Relaxed crystal structures

Rb3Na2Hg9 (Immm), relaxed in r2SCAN:
{"group": "Immm", "cell": {"a": 5.286, "b": 10.753, "c": 15.443}, "sites": [["Rb", "2a", 0, 0, 0], ["Rb", "4i", 0, 0, 0.2863], ["Na", "4h", 0, 0.1824, 0.5], ["Hg", "2d", 0.5, 0, 0.5], ["Hg", "8l", 0, 0.2917, 0.1382], ["Hg", "8l", 0, 0.3541, 0.3384]]}

NaHg7 (P-6m2), relaxed in r2SCAN:
{"group": "P-6m2", "cell": {"a": 6.688, "c": 5.321}, "sites": [["Na", "1a", 0, 0, 0], ["Hg", "3j", 0.5002, 0.4998, 0], ["Hg", "1d", "1/3", "2/3", 0.5], ["Hg", "3k", 0.8341, 0.1659, 0.5]]}

NaHg8 (I4/mmm), relaxed in r2SCAN:
{"group": "I4/mmm", "cell": {"a": 9.933, "c": 4.755}, "sites": [["Na", "2a", 0, 0, 0], ["Hg", "8h", 0.3341, 0.3341, 0], ["Hg", "8i", 0.3336, 0, 0]]}

RbHg4 (I4/mmm), relaxed in r2SCAN:
{"group": "I4/mmm", "cell": {"a": 5.483, "c": 10.643}, "sites": [["Rb", "2a", 0, 0, 0], ["Hg", "4d", 0, 0.5, 0.25], ["Hg", "4e", 0, 0, 0.3638]]}

NaHg5 (P6/mmm), relaxed in r2SCAN:
{"group": "P6/mmm", "cell": {"a": 5.252, "c": 6.308}, "sites": [["Na", "1a", 0, 0, 0], ["Hg", "1b", 0, 0, 0.5], ["Hg", "4h", "1/3", "2/3", 0.248]]}

NaHg8 (P6/mmm), relaxed in r2SCAN:
{"group": "P6/mmm", "cell": {"a": 9.129, "c": 3.206}, "sites": [["Na", "1a", 0, 0, 0], ["Hg", "2c", "1/3", "2/3", 0], ["Hg", "6k", 0.333, 0, 0.5]]}

NaHg5 (Immm), relaxed in r2SCAN:
{"group": "Immm", "cell": {"a": 4.971, "b": 9.574, "c": 6.346}, "sites": [["Na", "2a", 0, 0, 0], ["Hg", "2c", 0.5, 0.5, 0], ["Hg", "8l", 0, 0.3391, 0.2521]]}

Na2Hg7 (R-3m), no spin, relaxed in r2SCAN:
{"group": "R-3m", "cell": {"a": 8.977, "c": 9.593}, "sites": [["Hg", "3a", 0, 0, 0], ["Na", "6c", 0, 0, 0.3254], ["Hg", "18g", 0.3325, 0, 0.5]]}

Na2Hg7 (R-3m), relaxed in r2SCAN:
{"group": "R-3m", "cell": {"a": 8.972, "c": 9.628}, "sites": [["Hg", "3a", 0, 0, 0], ["Na", "6c", 0, 0, 0.3246], ["Hg", "18g", 0.3328, 0, 0.5]]}

NaHg3 (P6/mmm), no spin, relaxed in r2SCAN:
{"group": "P6/mmm", "cell": {"a": 5.165, "c": 12.86}, "sites": [["Hg", "1a", 0, 0, 0], ["Na", "2e", 0, 0, 0.2427], ["Na", "1b", 0, 0, 0.5], ["Hg", "4h", "1/3", "2/3", 0.1267], ["Hg", "4h", "1/3", "2/3", 0.3763]]}

NaHg4 (I4/m), relaxed in r2SCAN:
{"group": "I4/m", "cell": {"a": 7.302, "c": 4.706}, "sites": [["Na", "2a", 0, 0, 0], ["Hg", "8h", 0.2043, 0.4028, 0]]}
